Relaxed structures: P-3m1 SnS2(0001) on Imm2 SrSi6N8(110)

8 cells of SnS2(0001) on 3 of SrSi6N8(110), with [5-1-40] along [1-13]; the film is strained by −1.6% and −4.2% in the plane and +3.4% along its normal. The learned potential PET-MAD placed the film on the substrate, for up to three pairs of terminations. DFT then relaxed up to 6 Å on each side of the interface, with the rest of the substrate held and the rest of the film rigid, and the same atoms of each slab alone.

The interface (96 N, 64 S, 72 Si, 32 Sn and 12 Sr atoms), relaxed in r2SCAN+rVV10:
276
Lattice="-7.21 -6.0773 0 7.21 -6.0773 0 0 0 60.48" pbc="T T F"
N -4.198 -8.138 6.613
N 0.608 -8.138 6.613
N -1.795 -2.061 6.613
Si 0.483 -9.747 6.877
Si -1.921 -3.67 6.877
Si 2.886 -3.67 6.877
Si -4.944 -7.189 7.736
Si -0.137 -7.189 7.736
Si 4.67 -7.189 7.736
N -1.733 -7.263 8.05
N 3.074 -7.263 8.05
N 0.67 -1.186 8.05
N 0.265 -10.418 8.382
N -2.138 -4.341 8.382
N 2.669 -4.341 8.382
Si -0.004 -12.036 8.862
Si -2.408 -5.958 8.862
Si 2.399 -5.958 8.862
N -4.128 -6.273 8.958
N 0.678 -6.273 8.958
N 5.485 -6.273 8.958
Sr -2.336 -9.174 9.763
Sr 2.47 -9.174 9.763
Sr 0.067 -3.097 9.763
Si -4.858 -6.547 10.543
Si -0.052 -6.547 10.543
Si 4.755 -6.547 10.543
N -6.548 -6.138 10.479
N -1.741 -6.138 10.479
N 3.066 -6.138 10.479
N -4.544 -8.139 10.977
N 0.263 -8.139 10.977
N -2.141 -2.062 10.977
N -4.153 -5.342 11.614
N 0.654 -5.342 11.614
N 5.46 -5.342 11.614
Si -0.089 -11.807 11.964
Si -2.493 -5.73 11.964
Si 2.314 -5.73 11.964
Si -0.054 -8.809 12.472
Si -2.457 -2.732 12.472
Si 2.349 -2.732 12.472
N 0.646 -10.397 12.638
N -1.757 -4.319 12.638
N 3.05 -4.319 12.638
N -1.757 -8.961 12.822
N 3.05 -8.961 12.822
N 0.646 -2.883 12.822
Si -4.861 -4.471 12.988
Si -0.054 -4.471 12.988
Si 4.753 -4.471 12.988
Si -2.495 -7.538 13.492
Si 2.312 -7.538 13.492
Si -0.091 -1.461 13.492
N -4.156 -7.938 13.831
N 0.65 -7.938 13.831
N -1.753 -1.86 13.831
N -4.539 -5.156 14.479
N 0.268 -5.156 14.479
N 5.074 -5.156 14.479
Si -4.861 -6.739 14.912
Si -0.054 -6.739 14.912
Si 4.753 -6.739 14.912
N -1.757 -7.109 15.005
N 3.05 -7.109 15.005
N 0.646 -1.032 15.005
Sr 0 -10.174 15.728
Sr -2.404 -4.097 15.728
Sr 2.403 -4.097 15.728
Si -2.457 -7.531 16.544
Si 2.349 -7.531 16.544
N -4.16 -7.162 16.451
N 0.646 -7.162 16.451
N 5.453 -7.162 16.451
Si -0.054 -1.454 16.544
N -2.136 -9.114 16.977
N 2.671 -9.114 16.977
N 0.268 -3.037 16.977
N -6.56 -6.333 17.625
N -1.753 -6.333 17.625
N 3.054 -6.333 17.625
Si -4.898 -6.732 17.964
Si -0.092 -6.732 17.964
Si 4.715 -6.732 17.964
Si -2.457 -9.8 18.468
Si 2.349 -9.8 18.468
Si -0.054 -3.722 18.468
N -4.16 -5.31 18.634
N 0.646 -5.31 18.634
N 5.453 -5.31 18.634
N 0.646 -9.951 18.818
N -1.757 -3.874 18.818
N 3.05 -3.874 18.818
Si -0.054 -11.539 18.984
Si -2.457 -5.461 18.984
Si 2.349 -5.461 18.984
Si -0.092 -8.528 19.488
Si -2.495 -2.451 19.488
Si 2.312 -2.451 19.488
N -1.753 -8.928 19.827
N 3.054 -8.928 19.827
N 0.65 -2.851 19.827
N -6.942 -6.146 20.475
N -2.136 -6.146 20.475
N 2.671 -6.146 20.475
Si -2.457 -7.729 20.908
Si 2.349 -7.729 20.908
Si -0.054 -1.652 20.908
N -4.16 -8.099 21.001
N 0.646 -8.099 21.001
N -1.757 -2.022 21.001
Sr -4.807 -5.087 21.724
Sr 0 -5.087 21.724
Sr 4.807 -5.087 21.724
N -1.757 -8.152 22.447
N 3.05 -8.152 22.447
N 0.646 -2.075 22.447
Si -0.054 -8.522 22.54
Si -2.457 -2.444 22.54
Si 2.349 -2.444 22.54
N 0.268 -10.105 22.973
N -2.136 -4.028 22.973
N 2.671 -4.028 22.973
N -4.156 -7.323 23.621
N 0.65 -7.323 23.621
N 5.457 -7.323 23.621
Si -2.495 -7.723 23.96
Si 2.312 -7.723 23.96
Si -0.092 -1.646 23.96
Si -0.054 -10.79 24.464
Si -2.457 -4.713 24.464
Si 2.349 -4.713 24.464
N -6.564 -6.3 24.63
N -1.757 -6.3 24.63
N 3.05 -6.3 24.63
N -4.16 -4.864 24.814
N 0.646 -4.864 24.814
N 5.453 -4.864 24.814
Si -4.861 -6.452 24.98
Si -0.054 -6.452 24.98
Si 4.753 -6.452 24.98
Si -2.483 -9.554 25.521
Si 2.315 -9.518 25.52
Si -0.081 -3.451 25.517
N 0.661 -9.928 25.843
N -1.757 -3.807 25.84
N 3.043 -3.826 25.831
N 0.3 -7.164 26.423
N -4.599 -7.118 26.508
N 5.082 -7.08 26.49
Si -0.055 -8.72 26.933
Si 2.335 -2.651 26.914
Si -2.458 -2.586 26.905
N -1.695 -9.395 27.045
N 3.094 -9.188 27.04
N 0.671 -3.153 27.054
Sr -2.736 -5.631 27.64
Sr 2.041 -5.899 27.719
Sr -0.066 -11.987 27.752
N 0.692 -8.946 28.493
N 3.098 -2.957 28.505
N -1.735 -2.753 28.518
Si -2.386 -8.858 28.554
Si 2.394 -9.095 28.684
Si -0.037 -3.136 28.685
N -1.611 -7.379 28.75
N 3.059 -7.674 29.338
N 0.225 -4.683 29.344
Si 4.681 -7.58 29.431
N -4.45 -4.501 29.424
N 0.693 -1.823 29.449
Si -0.423 -8.19 29.644
Si -4.916 -8.005 29.637
N 5.483 -6.218 29.837
N -1.549 -9.563 29.952
N -3.957 -7.055 30.537
Si 0.121 -5.657 30.633
Si -4.179 -5.46 30.685
N 0.31 -7.25 30.806
Si 5.523 -4.904 30.83
S -0.006 -11.116 32.347
S 3.819 -4.995 32.355
S 1.996 -8.19 32.643
S -3.413 -4.905 32.594
S -0.084 -4.921 32.643
S -1.809 -8.037 32.68
S 1.771 -2.163 32.722
S -1.725 -2.055 32.752
Sn 0.094 -9.048 34.043
Sn 5.477 -6.04 34.115
Sn -3.569 -9.064 34.157
Sn 1.882 -6.032 34.183
Sn 3.627 -8.949 34.335
Sn -1.734 -6.143 34.265
Sn -5.34 -6.023 34.284
Sn 0.082 -2.885 34.374
S -1.704 -10.06 35.558
S 1.804 -9.958 35.747
S -3.527 -7.053 35.739
S 0.084 -7.064 35.67
S -1.766 -4.049 35.662
S 3.756 -6.925 35.752
S 1.896 -3.936 35.77
S -0.032 -0.872 35.784
S 0.065 -10.982 38.798
S -1.738 -7.943 38.798
S 1.867 -7.943 38.798
S -3.54 -4.904 38.798
S 0.065 -4.904 38.798
S 3.67 -4.904 38.798
S -1.738 -1.866 38.798
S 1.867 -1.866 38.798
Sn -3.539 -8.95 40.303
Sn 0.066 -8.95 40.303
Sn 3.671 -8.95 40.303
Sn -5.342 -5.912 40.303
Sn -1.737 -5.912 40.303
Sn 1.868 -5.912 40.303
Sn 5.473 -5.912 40.303
Sn 0.065 -2.873 40.303
S -1.737 -9.956 41.808
S 1.868 -9.956 41.808
S -3.539 -6.917 41.808
S 0.066 -6.917 41.808
S 3.671 -6.917 41.808
S -1.737 -3.879 41.808
S 1.868 -3.879 41.808
S 0.066 -0.84 41.808
S 0.065 -10.982 44.927
S -1.738 -7.943 44.927
S 1.867 -7.943 44.927
S -3.54 -4.904 44.927
S 0.065 -4.904 44.927
S 3.67 -4.904 44.927
S -1.738 -1.866 44.927
S 1.867 -1.866 44.927
Sn -3.539 -8.95 46.433
Sn 0.066 -8.95 46.433
Sn 3.671 -8.95 46.433
Sn -5.342 -5.912 46.433
Sn -1.737 -5.912 46.433
Sn 1.868 -5.912 46.433
Sn 5.473 -5.912 46.433
Sn 0.065 -2.873 46.433
S -1.737 -9.956 47.938
S 1.868 -9.956 47.938
S -3.539 -6.917 47.938
S 0.066 -6.917 47.938
S 3.671 -6.917 47.938
S -1.737 -3.879 47.938
S 1.868 -3.879 47.938
S 0.066 -0.84 47.938
S 0.068 -10.924 50.994
S -1.735 -7.885 50.994
S 1.87 -7.885 50.994
S -3.537 -4.846 50.994
S 0.068 -4.846 50.994
S 3.673 -4.846 50.994
S -1.735 -1.808 50.994
S 1.87 -1.808 50.994
Sn -3.534 -8.892 52.496
Sn 0.071 -8.892 52.496
Sn 3.677 -8.892 52.496
Sn -5.336 -5.854 52.496
Sn -1.731 -5.854 52.496
Sn 1.874 -5.854 52.496
Sn 5.479 -5.854 52.496
Sn 0.071 -2.815 52.496
S -1.73 -9.898 53.999
S 1.875 -9.898 53.999
S -3.533 -6.859 53.999
S 0.072 -6.859 53.999
S 3.677 -6.859 53.999
S -1.73 -3.821 53.999
S 1.875 -3.821 53.999
S 0.072 -0.782 53.999

The strained slab of P-3m1 SnS2(0001) alone (64 S and 32 Sn atoms), relaxed in r2SCAN+rVV10:
96
Lattice="-7.21 -6.0773 0 7.21 -6.0773 0 0 0 34.56" pbc="T T F"
S 0.059 -11.073 6.65
S -1.742 -8.034 6.649
S 1.861 -8.034 6.648
S -3.546 -4.996 6.649
S 0.059 -4.996 6.649
S 3.665 -4.995 6.649
S -1.742 -1.957 6.649
S 1.862 -1.957 6.65
Sn -3.545 -9.04 8.151
Sn 0.06 -9.04 8.151
Sn 3.663 -9.04 8.151
Sn -5.349 -6.002 8.152
Sn -1.744 -6.002 8.152
Sn 1.862 -6.002 8.152
Sn 5.466 -6.002 8.151
Sn 0.059 -2.963 8.152
S -1.745 -10.047 9.653
S 1.859 -10.047 9.654
S -3.547 -7.008 9.653
S 0.057 -7.009 9.654
S 3.661 -7.009 9.653
S -1.747 -3.969 9.653
S 1.861 -3.969 9.653
S 0.056 -0.931 9.654
S 0.054 -11.022 12.711
S -1.749 -7.983 12.711
S 1.856 -7.983 12.711
S -3.551 -4.944 12.711
S 0.054 -4.944 12.711
S 3.659 -4.944 12.711
S -1.749 -1.906 12.711
S 1.856 -1.906 12.711
Sn -3.551 -8.99 14.216
Sn 0.054 -8.99 14.216
Sn 3.659 -8.99 14.216
Sn -5.353 -5.952 14.216
Sn -1.748 -5.952 14.216
Sn 1.857 -5.952 14.216
Sn 5.462 -5.952 14.216
Sn 0.054 -2.913 14.216
S -1.748 -9.996 15.721
S 1.857 -9.996 15.721
S -3.55 -6.957 15.721
S 0.055 -6.957 15.721
S 3.66 -6.957 15.721
S -1.748 -3.919 15.721
S 1.857 -3.919 15.721
S 0.055 -0.88 15.721
S 0.054 -11.022 18.84
S -1.749 -7.983 18.84
S 1.856 -7.983 18.84
S -3.551 -4.944 18.84
S 0.054 -4.944 18.84
S 3.659 -4.944 18.84
S -1.749 -1.906 18.84
S 1.856 -1.906 18.84
Sn -3.551 -8.99 20.346
Sn 0.054 -8.99 20.346
Sn 3.659 -8.99 20.346
Sn -5.353 -5.952 20.346
Sn -1.748 -5.952 20.346
Sn 1.857 -5.952 20.346
Sn 5.462 -5.952 20.346
Sn 0.054 -2.913 20.346
S -1.748 -9.996 21.851
S 1.857 -9.996 21.851
S -3.55 -6.957 21.851
S 0.055 -6.957 21.851
S 3.66 -6.957 21.851
S -1.748 -3.919 21.851
S 1.857 -3.919 21.851
S 0.055 -0.88 21.851
S 0.057 -10.964 24.907
S -1.746 -7.925 24.907
S 1.859 -7.925 24.907
S -3.548 -4.886 24.907
S 0.057 -4.886 24.907
S 3.662 -4.886 24.907
S -1.746 -1.848 24.907
S 1.859 -1.848 24.907
Sn -3.545 -8.932 26.41
Sn 0.06 -8.932 26.41
Sn 3.666 -8.932 26.41
Sn -5.347 -5.894 26.41
Sn -1.742 -5.894 26.41
Sn 1.863 -5.894 26.41
Sn 5.468 -5.894 26.41
Sn 0.06 -2.855 26.41
S -1.741 -9.938 27.912
S 1.864 -9.938 27.912
S -3.544 -6.899 27.912
S 0.061 -6.899 27.912
S 3.666 -6.899 27.912
S -1.742 -3.861 27.912
S 1.863 -3.861 27.912
S 0.061 -0.822 27.912
